Relaxed structures: Fm-3m CaO(100) on P63/mmc InGaO3(0001)

5 cells of CaO(100) on 6 of InGaO3(0001), with [011] along [2-1-10]; the film is strained by +1.8% and −2.0% in the plane and +0.2% along its normal. The learned potential PET-MAD placed the film on the substrate, for up to three pairs of terminations. DFT then relaxed up to 6 Å on each side of the interface, with the rest of the substrate held and the rest of the film rigid, and the same atoms of each slab alone.

The interface (40 Ca, 18 Ga, 18 In and 94 O atoms), relaxed in r2SCAN+rVV10:
170
Lattice="-1.6608 2.8765 0 -14.9468 -8.6296 0 0 0 51.2" pbc="T T F"
O -13.682 -5.986 6.751
O -8.7 -3.109 6.751
O -3.718 -0.233 6.751
Ga -14.574 -4.582 7.451
Ga -9.592 -1.706 7.451
Ga -4.609 1.171 7.451
O -13.243 -7.645 9.233
O -8.26 -4.769 9.233
O -3.278 -1.892 9.233
O -11.667 -4.818 9.315
O -6.685 -1.941 9.315
O -1.703 0.936 9.315
In -10.007 -5.777 10.271
In -5.025 -2.9 10.271
In -0.042 -0.024 10.271
In -13.256 -5.734 10.427
In -8.274 -2.858 10.427
In -3.291 0.018 10.427
O -14.937 -6.705 11.358
O -11.636 -6.716 11.434
O -9.954 -3.828 11.358
O -6.654 -3.84 11.434
O -4.972 -0.952 11.358
O -1.672 -0.963 11.434
Ga -14.947 -6.712 13.351
Ga -11.625 -6.712 13.351
O -13.286 -5.753 13.351
O -9.964 -5.753 13.351
Ga -9.964 -3.835 13.351
Ga -6.643 -3.835 13.351
O -8.304 -2.876 13.351
O -4.982 -2.877 13.351
Ga -4.982 -0.959 13.351
Ga -1.661 -0.959 13.351
O -3.321 0 13.351
O 0 0 13.351
O -14.947 -6.712 15.307
O -11.625 -6.712 15.307
O -9.964 -3.835 15.307
O -6.643 -3.835 15.307
O -4.982 -0.959 15.307
O -1.661 -0.959 15.307
In -13.286 -5.753 16.358
In -9.964 -5.753 16.358
In -8.304 -2.876 16.358
In -4.982 -2.877 16.358
In -3.321 0 16.358
In 0 0 16.358
O -13.286 -7.671 17.41
O -11.625 -4.794 17.41
O -8.304 -4.794 17.41
O -6.643 -1.918 17.41
O -3.321 -1.918 17.41
O -1.661 0.959 17.41
Ga -13.286 -7.671 19.365
O -13.286 -5.753 19.365
O -9.964 -5.753 19.365
Ga -11.625 -4.794 19.365
Ga -8.304 -4.794 19.365
O -8.304 -2.876 19.365
O -4.982 -2.877 19.365
Ga -6.643 -1.918 19.365
Ga -3.321 -1.918 19.365
O -3.321 0 19.365
O 0 0 19.365
Ga -1.661 0.959 19.365
O -14.939 -4.844 21.297
O -11.542 -4.793 21.346
O -6.705 -1.891 21.273
O -1.749 0.927 21.278
O -9.941 -1.927 21.378
O -3.291 -1.87 21.358
In -4.985 -2.867 22.205
In -1.647 2.833 22.167
In -8.346 -2.89 22.361
In -13.264 -5.798 22.457
In -11.669 -2.976 22.539
In -3.387 0.081 22.5
O -15.047 -6.929 23.415
O -13.357 -3.93 23.383
O -5.049 -1.05 23.405
O -1.711 -0.636 23.538
O -9.823 -3.874 23.559
O -6.689 -3.318 23.576
Ga -5.94 -2.041 24.848
Ga -0.921 0.737 24.847
Ga -10.102 -4.18 25.449
O -11.629 -3.141 25.434
O -6.658 -0.547 25.616
O -1.711 2.202 25.651
O -9.446 -3.875 27.178
Ca -12.164 -3.614 27.627
Ca -8.72 -1.637 27.601
Ca -14.996 -5.349 27.659
Ca -5.825 -0.026 27.728
Ca -2.892 1.637 27.715
O -12.638 -5.827 27.773
O -6.556 -2.331 27.833
O -3.546 -0.638 27.786
O -15.52 -7.588 27.888
O -11.862 -3.475 29.991
O -8.958 -1.799 30.007
Ca -15.553 -7.563 30.127
Ca -12.611 -5.842 30.083
O -14.868 -5.239 30.113
Ca -9.571 -4.066 30.059
Ca -6.552 -2.341 30.095
Ca -3.566 -0.637 30.107
O -5.918 -0.067 30.126
O -2.923 1.647 30.132
O -15.549 -7.541 32.478
O -12.559 -5.815 32.478
Ca -14.884 -5.239 32.478
O -9.57 -4.089 32.478
Ca -11.895 -3.514 32.478
O -6.581 -2.363 32.478
Ca -8.906 -1.788 32.478
O -3.591 -0.637 32.478
Ca -5.916 -0.062 32.478
Ca -2.927 1.664 32.478
Ca -15.549 -7.541 34.88
Ca -12.559 -5.815 34.88
O -14.884 -5.239 34.88
Ca -9.57 -4.089 34.88
O -11.895 -3.514 34.88
Ca -6.581 -2.363 34.88
O -8.906 -1.788 34.88
Ca -3.591 -0.637 34.88
O -5.916 -0.062 34.88
O -2.927 1.664 34.88
O -15.549 -7.541 37.282
O -12.559 -5.815 37.282
Ca -14.884 -5.239 37.282
O -9.57 -4.089 37.282
Ca -11.895 -3.514 37.282
O -6.581 -2.363 37.282
Ca -8.906 -1.788 37.282
O -3.591 -0.637 37.282
Ca -5.916 -0.062 37.282
Ca -2.927 1.664 37.282
Ca -15.549 -7.541 39.685
Ca -12.559 -5.815 39.685
O -14.884 -5.239 39.685
Ca -9.57 -4.089 39.685
O -11.895 -3.514 39.685
Ca -6.581 -2.363 39.685
O -8.906 -1.788 39.685
Ca -3.591 -0.637 39.685
O -5.916 -0.062 39.685
O -2.927 1.664 39.685
O -15.55 -7.541 42.066
O -12.561 -5.815 42.066
Ca -14.884 -5.241 42.075
O -9.571 -4.089 42.066
Ca -11.894 -3.515 42.075
O -6.582 -2.363 42.066
Ca -8.905 -1.789 42.075
O -3.593 -0.638 42.066
Ca -5.915 -0.063 42.075
Ca -2.926 1.663 42.075
Ca -15.548 -7.544 44.441
Ca -12.559 -5.818 44.441
O -14.885 -5.242 44.41
Ca -9.569 -4.092 44.441
O -11.896 -3.517 44.41
Ca -6.58 -2.366 44.441
O -8.907 -1.791 44.41
Ca -3.59 -0.64 44.441
O -5.917 -0.065 44.41
O -2.928 1.661 44.41

The strained slab of Fm-3m CaO(100) alone (40 Ca and 40 O atoms), relaxed in r2SCAN+rVV10:
80
Lattice="-1.6608 2.8765 0 -14.9468 -8.6296 0 0 0 30.24" pbc="T T F"
O -15.556 -7.554 6.792
O -12.566 -5.828 6.792
Ca -14.891 -5.253 6.771
O -9.577 -4.102 6.792
Ca -11.902 -3.527 6.771
O -6.588 -2.377 6.792
Ca -8.913 -1.801 6.771
O -3.598 -0.651 6.792
Ca -5.923 -0.076 6.771
Ca -2.934 1.651 6.771
Ca -15.555 -7.554 9.131
Ca -12.566 -5.828 9.131
O -14.891 -5.253 9.121
Ca -9.577 -4.102 9.131
O -11.902 -3.527 9.121
Ca -6.587 -2.377 9.131
O -8.913 -1.801 9.121
Ca -3.598 -0.65 9.131
O -5.923 -0.075 9.121
O -2.934 1.651 9.121
O -15.556 -7.553 11.518
O -12.566 -5.827 11.518
Ca -14.891 -5.252 11.518
O -9.577 -4.101 11.518
Ca -11.902 -3.526 11.518
O -6.588 -2.376 11.518
Ca -8.913 -1.8 11.518
O -3.598 -0.65 11.518
Ca -5.923 -0.074 11.518
Ca -2.934 1.652 11.518
Ca -15.556 -7.553 13.92
Ca -12.566 -5.827 13.92
O -14.891 -5.252 13.92
Ca -9.577 -4.101 13.92
O -11.902 -3.526 13.92
Ca -6.588 -2.376 13.92
O -8.913 -1.8 13.92
Ca -3.598 -0.65 13.92
O -5.923 -0.074 13.92
O -2.934 1.652 13.92
O -15.556 -7.553 16.323
O -12.566 -5.827 16.323
Ca -14.891 -5.252 16.323
O -9.577 -4.101 16.323
Ca -11.902 -3.526 16.323
O -6.588 -2.376 16.323
Ca -8.913 -1.8 16.323
O -3.598 -0.65 16.323
Ca -5.923 -0.074 16.323
Ca -2.934 1.652 16.323
Ca -15.556 -7.553 18.725
Ca -12.566 -5.827 18.725
O -14.891 -5.252 18.725
Ca -9.577 -4.101 18.725
O -11.902 -3.526 18.725
Ca -6.588 -2.376 18.725
O -8.913 -1.8 18.725
Ca -3.598 -0.65 18.725
O -5.923 -0.074 18.725
O -2.934 1.652 18.725
O -15.557 -7.554 21.105
O -12.568 -5.828 21.105
Ca -14.89 -5.253 21.116
O -9.578 -4.102 21.105
Ca -11.901 -3.527 21.116
O -6.589 -2.376 21.105
Ca -8.912 -1.801 21.116
O -3.599 -0.65 21.105
Ca -5.922 -0.075 21.116
Ca -2.933 1.65 21.116
Ca -15.555 -7.556 23.481
Ca -12.565 -5.83 23.481
O -14.892 -5.255 23.45
Ca -9.576 -4.104 23.481
O -11.903 -3.529 23.45
Ca -6.587 -2.378 23.481
O -8.914 -1.803 23.45
Ca -3.597 -0.653 23.481
O -5.924 -0.077 23.45
O -2.935 1.649 23.45
